Relaxed structures: AlSb/InAs0.875Sb0.125 on Al0.625Ga0.375Sb(001)

Each layer is strained to the substrate's lattice, and an alloy is one quasirandom cell.

Bulk InAs0.875Sb0.125, strained in its (001) plane (InAs0.875Sb0.125), relaxed in r2SCAN+rVV10:
{"group": "C2", "cell": {"a": 12.288, "b": 12.288, "c": 12.277, "beta": 90.0}, "sites": [["As", "4c", 0.1231, 0.1253, 0.6228], ["As", "4c", 0.1231, 0.1249, 0.1273], ["As", "4c", 0.1247, 0.3731, 0.3774], ["As", "4c", 0.1248, 0.8772, 0.8729], ["As", "4c", 0.1252, 0.8769, 0.3771], ["As", "4c", 0.1257, 0.3727, 0.8725], ["As", "4c", 0.127, 0.6248, 0.6227], ["In", "2a", 0, 0.0007, 0], ["In", "2a", 0, 0.4889, 0], ["In", "2b", 0, 0.0015, 0.5], ["In", "2b", 0, 0.5001, 0.5], ["In", "4c", 0.0006, 0.249, 0.748], ["In", "4c", 0.0053, 0.7551, 0.7433], ["In", "4c", 0.2445, 0.9958, 0.7413], ["In", "4c", 0.245, 0.2549, 0.0069], ["In", "4c", 0.2493, 0.2493, 0.5018], ["In", "4c", 0.2497, 0.0003, 0.2503], ["Sb", "4c", 0.1266, 0.6253, 0.1269]]}

A superlattice of the two layers (24 Al, 21 As, 24 In and 27 Sb atoms), relaxed in r2SCAN:
96
Lattice="8.6889 0 0 0 8.6889 0 0 0 36.9568" pbc="T T T"
Al 4.319 0 0.789
Al 4.341 4.347 0.757
Al 0.003 4.355 0.775
Al 0.024 8.679 0.807
Sb 2.176 4.349 2.312
Sb 6.512 4.349 2.303
Sb 6.511 8.685 2.309
Sb 2.177 8.685 2.355
Al 6.515 2.173 3.849
Al 2.173 2.181 3.866
Al 2.176 6.508 3.874
Al 6.513 6.516 3.856
Sb 4.348 2.176 5.406
Sb 8.684 2.176 5.403
Sb 4.349 6.513 5.414
Sb 8.684 6.513 5.406
Al 8.688 0.001 6.949
Al 4.346 0.002 6.952
Al 4.347 4.343 6.956
Al 8.686 4.344 6.953
Sb 2.171 0 8.497
Sb 6.518 0 8.498
Sb 2.171 4.344 8.497
Sb 6.518 4.343 8.498
Al 2.172 2.173 10.045
Al 6.517 2.174 10.042
Al 2.172 6.516 10.044
Al 6.517 6.514 10.041
Sb 4.347 2.176 11.587
Sb 8.686 2.176 11.59
Sb 4.347 6.512 11.587
Sb 8.686 6.512 11.587
Al 4.354 0 13.124
Al 0 4.345 13.143
Al 4.345 4.344 13.142
Al 8.679 8.687 13.126
Sb 2.173 8.687 14.643
Sb 2.173 4.346 14.691
Sb 6.517 4.346 14.694
Sb 6.516 8.687 14.688
Al 2.172 2.147 16.207
Al 6.518 2.171 16.241
Al 2.181 6.541 16.213
Al 6.509 6.518 16.247
Sb 4.328 2.143 17.748
Sb 0.018 6.546 17.745
Sb 0.018 2.146 17.752
Sb 4.327 6.541 17.76
In 0.099 4.35 19.448
In 4.343 -0.001 19.549
In 4.24 4.341 19.455
In 0.004 8.686 19.545
Sb 6.515 4.35 21.045
As 2.17 4.348 21.071
As 2.175 8.685 21.068
As 6.517 8.687 21.068
In 2.18 2.168 22.585
In 2.174 6.522 22.601
In 6.508 2.093 22.659
In 6.514 6.601 22.674
As 0.017 2.159 24.107
As 4.327 2.159 24.147
As 0.017 6.53 24.148
As 4.327 6.531 24.156
In 0.012 0.022 25.642
In 0.001 4.323 25.622
In 4.333 0.002 25.677
In 4.346 4.343 25.656
As 2.155 0.022 27.157
As 6.534 0.02 27.161
As 2.156 4.323 27.157
As 6.535 4.323 27.158
In 2.088 6.528 28.616
In 6.607 6.515 28.638
In 2.168 2.158 28.7
In 6.522 2.172 28.721
As 4.33 2.146 30.229
As 0.014 2.156 30.231
As 0.017 6.538 30.232
Sb 4.334 6.531 30.239
In 0.083 4.344 31.71
In 0.005 0.008 31.793
In 4.246 4.244 31.8
In 4.345 0.088 31.883
As 2.151 0.02 33.358
As 6.542 0.024 33.361
As 2.141 4.326 33.364
Sb 6.534 4.33 33.361
In 2.145 2.167 34.9
In 2.17 6.524 34.862
In 6.516 6.609 34.946
In 6.541 2.088 34.988
As 4.321 2.156 36.447
As 0.021 6.535 36.445
As 4.321 6.536 36.44
As 0.023 2.155 36.497
